Relaxed crystal structures

Cu2MnSnS4 (I-42m), relaxed in r2SCAN+rVV10:
{"group": "I-42m", "cell": {"a": 5.461, "c": 10.757}, "sites": [["Mn", "2a", 0, 0, 0], ["Sn", "2b", 0, 0, 0.5], ["Cu", "4d", 0, 0.5, 0.25], ["S", "8i", 0.2477, 0.2477, 0.1352]]}

Mn2SnS3 (P-3m1), relaxed in r2SCAN+rVV10:
{"group": "P-3m1", "cell": {"a": 3.758, "c": 9.489}, "sites": [["Sn", "1a", 0, 0, 0], ["S", "2d", "1/3", "2/3", 0.198], ["Mn", "2d", "2/3", "1/3", 0.3489], ["S", "1b", 0, 0, 0.5]]}

Mn2SnSeS3 (Amm2), relaxed in r2SCAN+rVV10:
{"group": "Amm2", "cell": {"a": 3.681, "b": 10.629, "c": 7.282}, "sites": [["Sn", "2a", 0, 0, 0.992], ["Mn", "4e", 0.5, 0.2578, 0.2298], ["Se", "2b", 0.5, 0, 0.2544], ["S", "2b", 0.5, 0, 0.7443], ["S", "4d", 0, 0.2409, -0.0178]]}

Mn3SeS2 (I4/mmm), relaxed in r2SCAN+rVV10:
{"group": "I4/mmm", "cell": {"a": 3.706, "c": 15.669}, "sites": [["Se", "2a", 0, 0, 0], ["Mn", "2b", 0, 0, 0.5], ["Mn", "4e", 0, 0, 0.1722], ["S", "4e", 0, 0, 0.3329]]}

NiMn4S5 (I4/m), relaxed in r2SCAN+rVV10:
{"group": "I4/m", "cell": {"a": 8.021, "c": 5.081}, "sites": [["Ni", "2a", 0, 0, 0], ["Mn", "8h", 0.2006, 0.4029, 0], ["S", "2b", 0, 0, 0.5], ["S", "8h", 0.2906, 0.0946, 0]]}

Mn3SeS2 (Immm), relaxed in r2SCAN+rVV10:
{"group": "Immm", "cell": {"a": 3.7, "b": 11.074, "c": 5.241}, "sites": [["Se", "2a", 0, 0, 0], ["Mn", "2c", 0.5, 0.5, 0], ["S", "4g", 0, 0.3342, 0], ["Mn", "4h", 0, 0.3231, 0.5]]}

Mn4SeS3 (P4/mmm), relaxed in r2SCAN+rVV10:
{"group": "P4/mmm", "cell": {"a": 3.69, "c": 10.41}, "sites": [["Se", "1a", 0, 0, 0], ["Mn", "1c", 0.5, 0.5, 0], ["Mn", "2g", 0, 0, 0.2581], ["S", "2h", 0.5, 0.5, 0.2534], ["S", "1b", 0, 0, 0.5], ["Mn", "1d", 0.5, 0.5, 0.5]]}

Mn3SeS2 (Imm2), relaxed in r2SCAN+rVV10:
{"group": "Imm2", "cell": {"a": 3.999, "b": 12.009, "c": 5.52}, "sites": [["Mn", "2a", 0, 0, 0.98], ["Mn", "4d", 0, 0.3274, 0.0128], ["Se", "2b", 0, 0.5, 0.7542], ["S", "4d", 0, 0.1688, 0.7511]]}

Mn3SeS2 (P63/mmc), relaxed in r2SCAN+rVV10:
{"group": "P6_3/mmc", "cell": {"a": 3.696, "c": 18.049}, "sites": [["Mn", "2a", 0, 0, 0], ["S", "4f", "1/3", "2/3", 0.0812], ["Mn", "4f", "2/3", "1/3", 0.1611], ["Se", "2b", 0, 0, 0.25]]}

Mn3SeS2 (I4/mmm), relaxed in HSE06+D3:
{"group": "I4/mmm", "cell": {"a": 3.68, "c": 15.563}, "sites": [["Se", "2a", 0, 0, 0], ["Mn", "2b", 0, 0, 0.5], ["Mn", "4e", 0, 0, 0.1718], ["S", "4e", 0, 0, 0.3331]]}

Mn3SeS2 (Imm2), relaxed in HSE06+D3:
{"group": "Imm2", "cell": {"a": 4.008, "b": 12.033, "c": 5.513}, "sites": [["Mn", "2a", 0, 0, 0.98], ["Mn", "4d", 0, 0.3275, 0.011], ["Se", "2b", 0, 0.5, 0.7532], ["S", "4d", 0, 0.1686, 0.7497]]}
